Relaxed structures: Cu4ZrS4

In Cu4ZrS4, every Cu atom was replaced by Li or Au. Each began in the structure of Cu4ZrS4, and the atoms and the lattice relaxed within its symmetry.

Cu4ZrS4 (I-42m), relaxed in r2SCAN (VASP):
{"group": "I-42m", "cell": {"a": 5.547, "c": 10.742}, "sites": [["Cu", "4c", 0, 0.5, 0], ["Cu", "4e", 0, 0, 0.2609], ["S", "8i", 0.2487, 0.2487, 0.6281], ["Zr", "2a", 0, 0, 0]]}

Cu4ZrS4 (I-42m), relaxed in PBEsol (VASP):
{"group": "I-42m", "cell": {"a": 5.485, "c": 10.672}, "sites": [["Cu", "4c", 0, 0.5, 0], ["Cu", "4e", 0, 0, 0.2591], ["S", "8i", 0.2471, 0.2471, 0.6286], ["Zr", "2a", 0, 0, 0]]}

Cu4ZrS4 (I-42m), relaxed in OFR2 (VASP):
{"group": "I-42m", "cell": {"a": 5.502, "c": 10.7}, "sites": [["Cu", "4c", 0, 0.5, 0], ["Cu", "4e", 0, 0, 0.2588], ["S", "8i", 0.2473, 0.2473, 0.6286], ["Zr", "2a", 0, 0, 0]]}

Li4ZrS4 (I-42m), relaxed in r2SCAN (VASP):
{"group": "I-42m", "cell": {"a": 6.015, "c": 10.895}, "sites": [["Li", "4c", 0, 0.5, 0], ["Li", "4e", 0, 0, 0.2864], ["S", "8i", 0.2305, 0.2305, 0.124], ["Zr", "2a", 0, 0, 0]]}

Li4ZrS4 (I-42m), relaxed in OFR2 (VASP):
{"group": "I-42m", "cell": {"a": 5.965, "c": 10.792}, "sites": [["Li", "4c", 0, 0.5, 0], ["Li", "4e", 0, 0, 0.2864], ["S", "8i", 0.2314, 0.2314, 0.1251], ["Zr", "2a", 0, 0, 0]]}

Au4ZrS4 (I-42m), unstable to distortion according to a learned potential, relaxed in r2SCAN (VASP):
{"group": "I-42m", "cell": {"a": 5.956, "c": 11.484}, "sites": [["Au", "4c", 0, 0.5, 0], ["Au", "4e", 0, 0, 0.254], ["S", "8i", 0.242, 0.242, 0.124], ["Zr", "2a", 0, 0, 0]]}

Au4ZrS4 (I-42m), unstable to distortion according to a learned potential, relaxed in PBEsol (VASP):
{"group": "I-42m", "cell": {"a": 5.873, "c": 11.37}, "sites": [["Au", "4c", 0, 0.5, 0], ["Au", "4e", 0, 0, 0.2547], ["S", "8i", 0.2447, 0.2447, 0.1251], ["Zr", "2a", 0, 0, 0]]}

Au4ZrS4 (I-42m), unstable to distortion according to a learned potential, relaxed in OFR2 (VASP):
{"group": "I-42m", "cell": {"a": 5.916, "c": 11.43}, "sites": [["Au", "4c", 0, 0.5, 0], ["Au", "4e", 0, 0, 0.2537], ["S", "8i", 0.2436, 0.2436, 0.1246], ["Zr", "2a", 0, 0, 0]]}
